Relaxed structures: I4/mcm Zr2Si(001) on Fm-3m TaN(100)

2 cells of Zr2Si(001) on 9 of TaN(100), with [1-10] along [011]; the film is strained by −0.5% and −0.5% in the plane and +0.6% along its normal. The learned potential PET-MAD placed the film on the substrate, for up to three pairs of terminations. DFT then relaxed up to 6 Å on each side of the interface, with the rest of the substrate held and the rest of the film rigid, and the same atoms of each slab alone.

The interface (54 N, 20 Si, 54 Ta and 40 Zr atoms), relaxed in r2SCAN+rVV10:
168
Lattice="9.3095 0 0 0 9.3095 0 0 0 40.32" pbc="T T F"
N 2.826 3.003 7.45
N 5.929 3.003 7.45
N 9.032 3.003 7.45
N 2.826 6.106 7.45
N 5.929 6.106 7.45
N 9.032 6.106 7.45
N 2.826 9.209 7.45
N 5.929 9.209 7.45
N 9.032 9.209 7.45
Ta 1.272 1.448 7.811
Ta 4.376 1.448 7.811
Ta 7.479 1.448 7.811
Ta 1.272 4.551 7.811
Ta 4.376 4.551 7.811
Ta 7.479 4.551 7.811
Ta 1.272 7.654 7.811
Ta 4.376 7.654 7.811
Ta 7.479 7.654 7.811
Ta 2.865 3.025 9.736
Ta 5.969 3.025 9.736
Ta 9.072 3.025 9.736
Ta 2.865 6.128 9.736
Ta 5.969 6.128 9.736
Ta 9.072 6.128 9.736
Ta 2.865 9.231 9.736
Ta 5.969 9.231 9.736
Ta 9.072 9.231 9.736
N 1.314 1.476 9.987
N 4.418 1.476 9.987
N 7.521 1.476 9.987
N 1.314 4.58 9.987
N 4.418 4.58 9.987
N 7.521 4.58 9.987
N 1.314 7.683 9.987
N 4.418 7.683 9.987
N 7.521 7.683 9.987
N 2.802 3.011 11.991
N 5.905 3.011 11.991
N 9.009 3.011 11.991
N 2.802 6.114 11.991
N 5.905 6.114 11.991
N 9.009 6.114 11.991
N 2.802 9.217 11.991
N 5.905 9.217 11.991
N 9.009 9.217 11.991
Ta 1.259 1.462 12.202
Ta 4.362 1.462 12.202
Ta 7.465 1.462 12.202
Ta 1.259 4.565 12.202
Ta 4.362 4.565 12.202
Ta 7.465 4.565 12.202
Ta 1.259 7.668 12.202
Ta 4.362 7.668 12.202
Ta 7.465 7.668 12.202
Ta 3.106 0.157 14.172
Ta 6.202 0.162 14.181
Ta 9.298 0.171 14.178
Ta 3.119 3.246 14.165
Ta 6.203 3.269 14.173
Ta 9.294 3.259 14.167
Ta 3.115 6.367 14.163
Ta 6.209 6.362 14.176
Ta 9.292 6.383 14.159
N 1.543 4.811 14.366
N 1.538 1.701 14.495
N 4.652 1.699 14.519
N 7.735 1.699 14.514
N 4.649 4.81 14.494
N 7.743 4.809 14.506
N 1.536 7.914 14.483
N 4.646 7.912 14.51
N 7.733 7.919 14.507
N 9.286 3.181 16.401
N 3.044 3.275 16.41
N 2.977 6.319 16.406
N 9.232 6.276 16.405
N 3.038 0.135 16.472
N 6.156 0.104 16.549
N 9.271 0.082 16.477
N 6.166 3.223 16.473
Ta 1.413 4.749 16.528
N 6.125 6.309 16.475
Ta 1.528 1.639 16.716
Ta 4.576 1.697 16.745
Ta 7.737 1.671 16.74
Ta 7.662 4.723 16.717
Ta 4.586 4.776 16.711
Ta 4.545 7.838 16.733
Ta 7.722 7.819 16.733
Ta 1.487 7.88 16.711
N 1.531 4.785 18.605
Ta 2.919 3.1 18.691
Ta 9.143 3.4 18.689
Ta 3.211 6.17 18.686
Ta 0.139 6.47 18.677
Ta 6.185 0.139 18.774
Ta 9.146 0.433 18.75
Ta 5.865 3.089 18.765
Ta 6.466 6.458 18.754
Ta 3.205 9.138 18.759
N 4.461 1.519 19.003
N 1.428 1.706 18.971
N 7.583 1.853 18.995
N 4.618 4.7 18.969
N 7.744 4.873 18.964
N 4.778 7.735 18.978
N 1.606 7.872 18.955
N 7.89 8.03 18.974
Zr 4.075 1.205 21.217
Zr 7.258 2.229 21.208
Zr 1.029 2.397 21.202
Zr 3.941 4.293 21.2
Zr 8.428 5.279 21.194
Zr 2.014 7.212 21.186
Zr 5.094 7.356 21.196
Zr 8.252 8.35 21.183
Si 1.524 0.139 22.614
Si 6.18 0.133 22.633
Si 1.53 4.799 22.565
Si 6.185 4.79 22.617
Zr 8.518 0.971 23.914
Zr 2.428 2.477 23.949
Zr 5.344 2.474 23.914
Zr 8.524 3.887 23.949
Zr 7.018 7.107 23.917
Zr 3.841 8.604 23.917
Zr 3.845 5.694 23.951
Zr 0.621 7.108 23.95
Si 1.525 0.136 25.244
Si 6.18 0.135 25.249
Si 1.528 4.794 25.232
Si 6.183 4.79 25.245
Zr 3.848 0.991 26.56
Zr 0.672 2.459 26.564
Zr 7.037 2.467 26.564
Zr 3.86 3.938 26.564
Zr 8.503 5.646 26.56
Zr 2.382 7.122 26.564
Zr 5.327 7.114 26.564
Zr 8.514 8.593 26.564
Si 1.527 0.136 27.896
Si 6.181 0.136 27.887
Si 1.526 4.791 27.887
Si 6.182 4.791 27.896
Zr 8.507 1.005 29.232
Zr 2.394 2.464 29.234
Zr 5.312 2.463 29.234
Zr 8.511 3.924 29.234
Zr 3.853 5.66 29.232
Zr 0.658 7.118 29.234
Zr 7.049 7.119 29.234
Zr 3.856 8.579 29.234
Si 1.526 0.137 30.524
Si 6.18 0.139 30.524
Si 1.526 4.793 30.524
Si 6.18 4.791 30.524
Zr 3.853 0.925 31.876
Zr 0.736 2.464 31.873
Zr 6.971 2.464 31.875
Zr 3.852 4.005 31.874
Zr 8.508 5.58 31.876
Zr 2.316 7.119 31.875
Zr 5.391 7.119 31.873
Zr 8.507 8.66 31.874
Si 1.523 0.139 32.979
Si 6.181 0.137 32.98
Si 1.527 4.791 32.98
Si 6.178 4.793 32.979

The strained slab of I4/mcm Zr2Si(001) alone (20 Si and 40 Zr atoms), relaxed in r2SCAN+rVV10:
60
Lattice="9.3095 0 0 0 9.3095 0 0 0 25.6" pbc="T T F"
Zr 3.699 0.77 6.96
Zr 0.525 2.251 6.96
Zr 6.872 2.252 6.959
Zr 3.699 3.732 6.96
Zr 8.353 5.424 6.959
Zr 2.218 6.906 6.96
Zr 5.18 6.906 6.96
Zr 8.354 8.387 6.96
Si 1.371 4.579 8.183
Si 6.026 4.579 8.185
Si 1.372 9.233 8.185
Si 6.026 9.233 8.183
Zr 8.353 0.777 9.512
Zr 2.224 2.252 9.512
Zr 5.173 2.251 9.512
Zr 8.354 3.725 9.512
Zr 3.698 5.431 9.512
Zr 0.519 6.905 9.512
Zr 6.879 6.907 9.512
Zr 3.7 8.38 9.512
Si 1.372 4.579 10.872
Si 6.026 4.578 10.866
Si 1.371 9.233 10.866
Si 6.026 9.233 10.872
Zr 3.693 0.779 12.193
Zr 0.517 2.247 12.196
Zr 6.881 2.255 12.197
Zr 3.705 3.726 12.196
Zr 8.348 5.433 12.193
Zr 2.227 6.91 12.197
Zr 5.171 6.901 12.196
Zr 8.359 8.38 12.196
Si 1.371 4.578 13.52
Si 6.027 4.579 13.529
Si 1.372 9.233 13.529
Si 6.025 9.233 13.52
Zr 8.352 0.793 14.864
Zr 2.239 2.252 14.867
Zr 5.157 2.251 14.867
Zr 8.355 3.712 14.867
Zr 3.697 5.447 14.864
Zr 0.503 6.906 14.867
Zr 6.894 6.907 14.867
Zr 3.701 8.367 14.867
Si 1.37 4.581 16.157
Si 6.025 4.579 16.157
Si 1.37 9.234 16.157
Si 6.025 9.236 16.157
Zr 3.698 0.713 17.509
Zr 0.581 2.252 17.506
Zr 6.815 2.252 17.508
Zr 3.697 3.793 17.507
Zr 8.352 5.368 17.509
Zr 2.161 6.907 17.508
Zr 5.236 6.907 17.506
Zr 8.352 8.447 17.507
Si 1.371 4.579 18.613
Si 6.022 4.581 18.612
Si 1.368 9.236 18.612
Si 6.026 9.234 18.613

The interface (54 N, 20 Si, 54 Ta and 40 Zr atoms), relaxed in r2SCAN+rVV10:
168
Lattice="9.3095 0 0 0 9.3095 0 0 0 40.32" pbc="T T F"
N 2.826 3.003 7.288
N 5.929 3.003 7.288
N 9.032 3.003 7.288
N 2.826 6.106 7.288
N 5.929 6.106 7.288
N 9.032 6.106 7.288
N 2.826 9.209 7.288
N 5.929 9.209 7.288
N 9.032 9.209 7.288
Ta 1.272 1.448 7.649
Ta 4.376 1.448 7.649
Ta 7.479 1.448 7.649
Ta 1.272 4.551 7.649
Ta 4.376 4.551 7.649
Ta 7.479 4.551 7.649
Ta 1.272 7.654 7.649
Ta 4.376 7.654 7.649
Ta 7.479 7.654 7.649
Ta 2.865 3.025 9.575
Ta 5.969 3.025 9.575
Ta 9.072 3.025 9.575
Ta 2.865 6.128 9.575
Ta 5.969 6.128 9.575
Ta 9.072 6.128 9.575
Ta 2.865 9.231 9.575
Ta 5.969 9.231 9.575
Ta 9.072 9.231 9.575
N 1.314 1.476 9.826
N 4.418 1.476 9.826
N 7.521 1.476 9.826
N 1.314 4.58 9.826
N 4.418 4.58 9.826
N 7.521 4.58 9.826
N 1.314 7.683 9.826
N 4.418 7.683 9.826
N 7.521 7.683 9.826
N 2.802 3.011 11.829
N 5.905 3.011 11.829
N 9.009 3.011 11.829
N 2.802 6.114 11.829
N 5.905 6.114 11.829
N 9.009 6.114 11.829
N 2.802 9.217 11.829
N 5.905 9.217 11.829
N 9.009 9.217 11.829
Ta 1.259 1.462 12.04
Ta 4.362 1.462 12.04
Ta 7.465 1.462 12.04
Ta 1.259 4.565 12.04
Ta 4.362 4.565 12.04
Ta 7.465 4.565 12.04
Ta 1.259 7.668 12.04
Ta 4.362 7.668 12.04
Ta 7.465 7.668 12.04
Ta 6.171 0.144 14.032
Ta 3.105 0.187 14.02
Ta 9.295 0.17 14.025
Ta 3.093 3.244 14.016
Ta 0.037 3.251 14.007
Ta 6.179 3.27 13.999
Ta 3.139 6.327 14.024
Ta 6.19 6.392 14.018
Ta 9.261 6.355 14.017
N 1.539 7.89 14.127
N 7.745 1.71 14.19
N 1.538 4.82 14.337
N 4.646 4.803 14.324
N 7.735 4.795 14.272
N 1.544 1.699 14.373
N 4.635 1.697 14.376
N 4.621 7.915 14.371
N 7.733 7.924 14.368
N 6.15 3.233 16.184
N 9.264 6.379 16.245
Ta 1.476 7.856 16.199
N 9.265 0.157 16.327
Ta 7.611 1.683 16.323
N 3.005 3.18 16.318
N 9.206 3.227 16.256
N 3.055 6.309 16.331
N 6.155 6.287 16.305
N 3.056 0.102 16.407
N 6.168 0.109 16.356
Ta 7.761 4.85 16.436
Ta 4.608 4.693 16.535
Ta 1.468 1.66 16.611
Ta 4.569 1.676 16.623
Ta 1.474 4.717 16.553
Ta 4.63 7.863 16.618
Ta 7.678 7.87 16.608
N 1.332 7.817 18.269
N 7.803 1.657 18.357
Ta 6.419 3.476 18.351
Ta 0.081 6.086 18.513
Ta 0.137 3.065 18.629
Ta 3.34 3.468 18.629
Ta 3.135 6.407 18.605
Ta 6.094 6.595 18.602
Ta 2.769 0.044 18.739
Ta 5.91 0.54 18.717
N 7.878 4.799 18.742
Ta 9.009 0.002 18.774
N 4.087 1.572 18.828
N 1.664 4.683 18.797
N 4.804 4.934 18.786
N 1.395 1.539 18.907
N 7.647 7.836 18.912
N 4.602 8.068 18.88
Si 1.4 7.627 20.26
Si 6.107 2.466 20.52
Zr 1.907 5.036 21.05
Zr 5.052 4.946 21.063
Zr 3.94 8.065 21.097
Zr 3.638 1.906 21.177
Zr 8.276 6.862 21.195
Zr 0.689 0.637 21.338
Zr 8.275 3.746 21.337
Zr 6.991 0.312 21.533
Si 1.337 2.873 22.694
Si 6.004 7.3 22.704
Si 1.392 7.455 22.666
Si 5.973 2.746 22.785
Zr 5.146 0.4 23.965
Zr 2.229 0.477 23.996
Zr 8.351 1.933 23.999
Zr 3.667 3.637 23.972
Zr 0.478 5.143 23.976
Zr 6.871 5.067 23.954
Zr 3.68 6.547 23.971
Zr 8.358 8.273 23.989
Si 1.361 2.796 25.293
Si 5.994 2.756 25.323
Si 1.376 7.435 25.314
Si 6.008 7.4 25.289
Zr 0.503 0.44 26.61
Zr 6.867 0.448 26.61
Zr 3.691 1.919 26.61
Zr 8.334 3.627 26.606
Zr 2.213 5.103 26.61
Zr 5.157 5.094 26.61
Zr 8.345 6.574 26.61
Zr 3.679 8.281 26.606
Si 6.013 2.771 27.914
Si 1.358 7.426 27.914
Si 1.358 2.772 27.951
Si 6.012 7.427 27.951
Zr 2.216 0.446 29.28
Zr 5.154 0.445 29.283
Zr 8.341 1.915 29.28
Zr 3.684 3.631 29.28
Zr 0.499 5.1 29.283
Zr 6.87 5.1 29.28
Zr 3.686 6.57 29.28
Zr 8.339 8.285 29.28
Si 1.357 2.774 30.591
Si 6.012 2.773 30.563
Si 1.357 7.428 30.563
Si 6.012 7.429 30.591
Zr 0.534 0.442 31.843
Zr 3.687 1.954 31.847
Zr 8.335 3.594 31.848
Zr 5.188 5.096 31.843
Zr 8.342 6.609 31.847
Zr 3.68 8.249 31.848
Zr 6.832 0.45 31.851
Zr 2.177 5.105 31.851
Si 6.009 2.778 33.015
Si 1.354 7.433 33.015

The strained slab of I4/mcm Zr2Si(001) alone (20 Si and 40 Zr atoms), relaxed in r2SCAN+rVV10:
60
Lattice="9.3095 0 0 0 9.3095 0 0 0 25.92" pbc="T T F"
Si 5.888 2.713 6.528
Si 1.233 7.368 6.529
Zr 0.407 0.39 7.718
Zr 6.717 0.381 7.718
Zr 3.556 1.886 7.717
Zr 8.222 3.538 7.717
Zr 2.061 5.035 7.718
Zr 5.06 5.044 7.718
Zr 8.212 6.539 7.718
Zr 3.566 8.194 7.717
Si 1.234 2.713 8.952
Si 5.889 2.712 8.976
Si 1.234 7.367 8.976
Si 5.889 7.367 8.951
Zr 2.085 0.383 10.277
Zr 5.038 0.387 10.278
Zr 8.214 1.862 10.278
Zr 3.563 3.563 10.278
Zr 0.383 5.042 10.278
Zr 6.74 5.038 10.277
Zr 3.56 6.517 10.278
Zr 8.218 8.218 10.277
Si 1.234 2.712 11.634
Si 5.889 2.712 11.642
Si 1.234 7.367 11.642
Si 5.889 7.367 11.634
Zr 0.38 0.38 12.964
Zr 6.744 0.389 12.964
Zr 3.567 1.859 12.964
Zr 8.211 3.567 12.96
Zr 2.09 5.044 12.964
Zr 5.034 5.035 12.964
Zr 8.222 6.514 12.964
Zr 3.556 8.222 12.96
Si 1.235 2.713 14.305
Si 5.89 2.712 14.268
Si 1.235 7.367 14.268
Si 5.889 7.368 14.305
Zr 2.092 0.386 15.634
Zr 5.031 0.386 15.637
Zr 8.218 1.856 15.634
Zr 3.561 3.571 15.634
Zr 0.376 5.041 15.637
Zr 6.747 5.041 15.634
Zr 3.563 6.51 15.634
Zr 8.216 8.226 15.634
Si 1.234 2.715 16.945
Si 5.889 2.713 16.916
Si 1.234 7.368 16.916
Si 5.889 7.37 16.945
Zr 0.411 0.382 18.196
Zr 6.709 0.391 18.204
Zr 3.564 1.895 18.2
Zr 8.211 3.535 18.202
Zr 2.054 5.046 18.204
Zr 5.065 5.037 18.196
Zr 8.219 6.55 18.2
Zr 3.557 8.19 18.202
Si 5.886 2.719 19.368
Si 1.231 7.373 19.368

The interface (54 N, 20 Si, 54 Ta and 40 Zr atoms), relaxed in r2SCAN+rVV10:
168
Lattice="9.3095 0 0 0 9.3095 0 0 0 38.4" pbc="T T F"
N 2.826 3.003 6.787
N 5.929 3.003 6.787
N 9.032 3.003 6.787
N 2.826 6.106 6.787
N 5.929 6.106 6.787
N 9.032 6.106 6.787
N 2.826 9.209 6.787
N 5.929 9.209 6.787
N 9.032 9.209 6.787
Ta 1.272 1.448 7.149
Ta 4.376 1.448 7.149
Ta 7.479 1.448 7.149
Ta 1.272 4.551 7.149
Ta 4.376 4.551 7.149
Ta 7.479 4.551 7.149
Ta 1.272 7.654 7.149
Ta 4.376 7.654 7.149
Ta 7.479 7.654 7.149
Ta 2.865 3.025 9.074
Ta 5.969 3.025 9.074
Ta 9.072 3.025 9.074
Ta 2.865 6.128 9.074
Ta 5.969 6.128 9.074
Ta 9.072 6.128 9.074
Ta 2.865 9.231 9.074
Ta 5.969 9.231 9.074
Ta 9.072 9.231 9.074
N 1.314 1.476 9.325
N 4.418 1.476 9.325
N 7.521 1.476 9.325
N 1.314 4.58 9.325
N 4.418 4.58 9.325
N 7.521 4.58 9.325
N 1.314 7.683 9.325
N 4.418 7.683 9.325
N 7.521 7.683 9.325
N 2.802 3.011 11.329
N 5.905 3.011 11.329
N 9.009 3.011 11.329
N 2.802 6.114 11.329
N 5.905 6.114 11.329
N 9.009 6.114 11.329
N 2.802 9.217 11.329
N 5.905 9.217 11.329
N 9.009 9.217 11.329
Ta 1.259 1.462 11.54
Ta 4.362 1.462 11.54
Ta 7.465 1.462 11.54
Ta 1.259 4.565 11.54
Ta 4.362 4.565 11.54
Ta 7.465 4.565 11.54
Ta 1.259 7.668 11.54
Ta 4.362 7.668 11.54
Ta 7.465 7.668 11.54
Ta 9.244 3.104 13.53
Ta 5.901 5.938 13.549
Ta 9.16 6.019 13.52
N 1.265 1.302 13.62
N 4.466 1.401 13.621
N 7.509 1.752 13.603
Ta 2.82 2.991 13.65
Ta 5.849 3.198 13.553
Ta 2.852 6.263 13.628
N 7.494 7.468 13.621
N 4.626 7.718 13.637
N 1.126 7.787 13.65
Ta 2.887 9.105 13.574
Ta 6.157 9.264 13.566
Ta 8.845 9.257 13.594
N 7.596 4.529 13.733
N 4.202 4.628 13.865
N 1.459 4.652 13.894
Ta 7.523 1.382 15.712
Ta 4.315 1.533 15.722
Ta 1.372 1.55 15.721
N 5.972 2.979 15.748
N 9.049 3 15.742
Ta 1.412 7.653 15.739
Ta 4.305 7.656 15.726
Ta 7.522 7.784 15.735
N 5.971 6.192 15.753
N 9.072 6.177 15.754
N 5.885 9.245 15.778
N 9.154 9.24 15.801
N 2.851 9.254 15.802
Ta 7.511 4.577 15.919
N 2.867 3.1 16.129
Ta 1.269 4.57 16.126
Ta 4.464 4.588 16.112
N 2.863 6.08 16.105
N 4.415 1.386 17.841
N 7.512 1.403 17.794
N 4.426 7.803 17.844
N 7.512 7.783 17.801
N 1.282 1.406 17.863
N 1.272 7.77 17.88
Ta 6.082 3.163 17.961
Ta 8.974 3.165 17.958
Ta 6.091 6.01 17.967
Ta 8.949 6.001 17.97
N 4.354 4.59 18.347
N 1.4 4.601 18.353
Ta 6 9.249 18.354
Ta 8.974 9.25 18.381
Ta 2.885 2.89 18.472
Ta 2.899 6.295 18.462
Ta 2.841 9.247 18.628
N 7.53 4.573 19.052
Si 0.72 7.24 19.937
Si 0.719 1.946 19.951
Si 5.115 1.971 19.994
Si 5.122 7.205 19.995
Zr 1.313 4.593 20.591
Zr 4.477 4.588 20.61
Zr 7.566 3.095 20.904
Zr 7.567 6.081 20.913
Zr 2.91 1.431 21.286
Zr 2.911 7.743 21.282
Zr 6.085 9.244 21.293
Zr 9.091 9.243 21.305
Si 0.557 2.324 22.432
Si 5.272 2.315 22.435
Si 0.558 6.856 22.433
Si 5.272 6.862 22.435
Zr 6.129 4.589 23.707
Zr 9.007 4.588 23.71
Zr 7.571 1.426 23.766
Zr 2.914 3.157 23.76
Zr 2.915 6.021 23.761
Zr 7.569 7.75 23.765
Zr 1.444 9.244 23.814
Zr 4.391 9.242 23.807
Si 0.587 2.261 25.078
Si 5.24 2.261 25.069
Si 0.585 6.916 25.069
Si 5.242 6.916 25.078
Zr 2.919 1.408 26.403
Zr 7.562 3.116 26.4
Zr 1.441 4.592 26.404
Zr 4.386 4.584 26.403
Zr 7.574 6.063 26.403
Zr 2.908 7.771 26.4
Zr 6.096 9.247 26.404
Zr 9.041 9.239 26.403
Si 0.586 2.261 27.738
Si 5.242 2.261 27.744
Si 0.587 6.916 27.744
Si 5.241 6.916 27.738
Zr 7.571 1.42 29.086
Zr 2.913 3.104 29.085
Zr 6.085 4.59 29.087
Zr 9.052 4.589 29.089
Zr 2.916 6.075 29.086
Zr 7.567 7.759 29.085
Zr 1.43 9.245 29.087
Zr 4.397 9.244 29.089
Si 0.584 2.263 30.373
Si 5.242 2.262 30.37
Si 0.587 6.917 30.37
Si 5.239 6.918 30.373
Zr 2.915 1.406 31.604
Zr 7.566 3.123 31.61
Zr 1.45 4.588 31.608
Zr 4.371 4.588 31.605
Zr 7.569 6.061 31.604
Zr 2.912 7.778 31.61
Zr 6.105 9.243 31.608
Zr 9.026 9.243 31.605

The strained slab of I4/mcm Zr2Si(001) alone (20 Si and 40 Zr atoms), relaxed in r2SCAN+rVV10:
60
Lattice="9.3095 0 0 0 9.3095 0 0 0 25.6" pbc="T T F"
Si 0.548 2.25 7.002
Si 5.202 2.25 7.002
Si 0.547 6.904 7.002
Si 5.203 6.904 7.002
Zr 2.875 1.434 8.116
Zr 7.53 3.065 8.116
Zr 1.363 4.577 8.115
Zr 4.388 4.577 8.116
Zr 7.53 6.089 8.116
Zr 2.875 7.72 8.116
Zr 6.018 9.232 8.115
Zr 9.043 9.232 8.116
Si 0.548 2.25 9.436
Si 5.203 2.25 9.436
Si 0.548 6.904 9.436
Si 5.203 6.905 9.436
Zr 7.531 1.383 10.737
Zr 2.875 3.117 10.736
Zr 6.07 4.578 10.736
Zr 8.991 4.576 10.737
Zr 2.876 6.038 10.737
Zr 7.529 7.771 10.736
Zr 1.415 9.233 10.736
Zr 4.336 9.231 10.737
Si 0.549 2.25 12.079
Si 5.202 2.249 12.07
Si 0.547 6.904 12.07
Si 5.204 6.904 12.079
Zr 2.881 1.397 13.404
Zr 7.524 3.104 13.4
Zr 1.403 4.581 13.404
Zr 4.348 4.572 13.404
Zr 7.536 6.051 13.404
Zr 2.87 7.759 13.4
Zr 6.058 9.236 13.404
Zr 9.003 9.227 13.404
Si 0.548 2.25 14.739
Si 5.204 2.25 14.744
Si 0.549 6.904 14.744
Si 5.203 6.904 14.739
Zr 7.532 1.408 16.086
Zr 2.874 3.093 16.086
Zr 6.047 4.579 16.088
Zr 9.014 4.578 16.089
Zr 2.878 6.063 16.086
Zr 7.529 7.748 16.086
Zr 1.392 9.233 16.088
Zr 4.359 9.232 16.089
Si 0.546 2.251 17.373
Si 5.204 2.251 17.37
Si 0.549 6.905 17.37
Si 5.2 6.906 17.373
Zr 2.876 1.395 18.605
Zr 7.528 3.112 18.61
Zr 1.412 4.576 18.608
Zr 4.333 4.577 18.605
Zr 7.531 6.049 18.605
Zr 2.873 7.766 18.61
Zr 6.067 9.231 18.608
Zr 8.988 9.231 18.605
